Relaxed surfaces of ScNbO4 (P21)

Miller indices refer to the conventional cell with roughly a = 5.7 Å, b = 4.8 Å, c = 5.7 Å, beta = 113.2°. A slab's termination, or an adsorbate's site, needn't be the most stable one. Unless it was free, the lattice is the bulk crystal's, which may come from another functional.

A (10-1) slab (6 Nb, 24 O and 6 Sc atoms), relaxed in r2SCAN:
36
Lattice="4.788 0 0 0 6.2785 0 0 0 28.6874" pbc="T T F"
O 0.473 2.534 7.336
O 0.929 5.457 7.475
Sc 0.128 0.821 8.404
Nb 0.246 4.032 8.4
O 3.777 5.411 9.136
O 3.791 2.43 9.35
O 1.507 0.914 9.841
O 1.444 3.844 9.844
Sc 2.444 5.496 10.729
Nb 2.591 2.312 10.77
O 3.409 0.845 11.686
O 3.289 3.85 11.705
O 1.011 2.279 12.24
O 0.888 5.591 12.193
Nb 0.172 0.831 13.17
Sc 0.046 3.935 13.157
O 3.928 2.236 14.064
O 3.851 5.58 14.086
O 1.457 0.688 14.602
O 1.534 4.031 14.623
Sc 2.44 2.333 15.53
Nb 2.566 5.436 15.518
O 3.405 3.989 16.447
O 3.282 0.677 16.494
O 0.895 2.418 16.983
O 1.015 5.423 17.001
Nb 0.197 3.956 17.918
Sc 0.05 0.772 17.958
O 3.838 2.424 18.843
O 3.901 5.353 18.847
O 1.397 3.837 19.337
O 1.383 0.856 19.552
Nb 2.64 2.235 20.287
Sc 2.522 5.446 20.283
O 3.323 0.811 21.213
O 2.867 3.733 21.351

A (11-1) slab (8 Nb, 32 O and 8 Sc atoms), relaxed in r2SCAN with the first 20 atoms held:
48
Lattice="6.2785 0 0 3.1365 6.7535 0 0 0 27.7237" pbc="T T F"
O 3.826 2.156 12.115
O 6.972 6.288 12.135
Sc 5.483 0.888 12.167
O 7.148 2.229 12.219
Sc 3.938 4.252 12.18
Nb 7.115 4.351 12.234
O 4.034 6.356 12.199
Nb 2.305 0.942 12.266
O 5.594 4.207 13.448
O 2.272 4.311 13.52
O 2.449 0.853 14.203
O 5.387 0.919 14.271
O 3.835 2.929 15.511
Sc 5.483 4.282 15.544
O 3.826 5.55 15.492
Sc 0.801 0.893 15.556
Nb 3.979 0.992 15.61
O 7.176 2.997 15.576
Nb 2.305 4.337 15.643
O 7.148 5.623 15.595
O 5.586 0.737 7.559
O 2.246 0.943 7.634
O 4.036 3.013 8.597
O 6.925 5.447 8.577
Nb 0.735 0.839 8.668
O 6.952 2.939 8.707
Sc 3.912 0.854 8.79
O 4.021 5.511 8.783
Sc 2.341 4.224 8.872
Nb 5.498 4.221 8.994
O 5.56 0.847 10.157
O 2.322 0.883 10.274
O 5.567 4.187 10.859
O 2.246 4.278 10.872
O 2.474 0.864 16.915
O 5.481 0.945 16.945
O 2.418 4.26 17.55
O 5.436 4.285 17.66
Nb 5.537 0.903 18.826
Sc 2.407 0.894 18.889
Sc 7.109 4.272 19.046
O 3.861 6.363 19.043
O 4.082 2.184 19.096
O 6.991 2.113 19.21
Nb 4.049 4.286 19.157
O 7.241 6.428 19.219
O 2.506 4.175 20.165
O 5.456 4.38 20.287

A (010) slab (6 Nb, 24 O and 6 Sc atoms), relaxed in r2SCAN with the first 16 atoms held:
36
Lattice="5.7028 0 0 2.2497 5.2437 0 0 0 28.8393" pbc="T T F"
O 2.156 0.6 11.689
O 6.214 3.057 11.813
O 5.097 0.431 12.238
O 3.259 3.22 12.332
Sc 3.414 1.295 13.22
Nb 1.735 3.903 13.329
O 5.796 4.643 14.083
O 1.738 2.186 14.207
O 2.855 4.812 14.632
O 4.694 2.024 14.726
Sc 4.539 3.948 15.614
Nb 6.218 1.341 15.723
O 2.156 0.6 16.477
O 6.214 3.057 16.601
O 5.097 0.431 17.026
O 3.259 3.22 17.12
O 2.88 3.007 7.439
O 4.957 0.385 7.467
Nb 1.779 4.109 8.439
Sc 3.439 1.345 8.489
O 5.66 4.55 9.179
O 1.609 2.092 9.399
O 2.85 4.765 9.85
O 4.601 2.001 9.983
Nb 6.299 1.396 10.843
Sc 4.558 3.946 10.785
Sc 3.395 1.283 18
Nb 1.751 3.979 18.011
O 5.726 4.615 18.849
O 1.723 2.141 18.987
O 2.742 4.722 19.422
O 4.535 1.926 19.644
Sc 4.567 3.967 20.336
Nb 6.336 1.491 20.402
O 1.719 0.372 21.402
O 6.08 3.014 21.371

A (001) slab (4 Nb, 16 O and 4 Sc atoms), relaxed in r2SCAN:
24
Lattice="4.788 0 0 0 5.7028 0 0 0 24.5244" pbc="T T F"
O 3.793 5.078 7.512
O 3.253 2.124 7.657
Nb 2.704 0.532 8.413
Sc 4.647 3.477 8.409
O 1.479 4.708 8.99
O 0.962 1.741 9.172
O 3.416 0.473 10.146
O 3.901 3.249 10.26
Nb 0.209 1.702 10.904
Sc 2.33 4.491 10.923
O 0.868 0.082 11.69
O 1.443 2.832 11.829
O 3.837 1.667 12.695
O 3.262 4.418 12.834
Sc 4.724 0.008 13.601
Nb 2.603 2.798 13.62
O 1.507 1.25 14.265
O 1.022 4.026 14.378
O 3.356 2.759 15.352
O 3.873 5.494 15.534
Sc 2.253 1.022 16.116
Nb 0.31 3.968 16.112
O 0.859 2.375 16.867
O 1.399 5.124 17.012
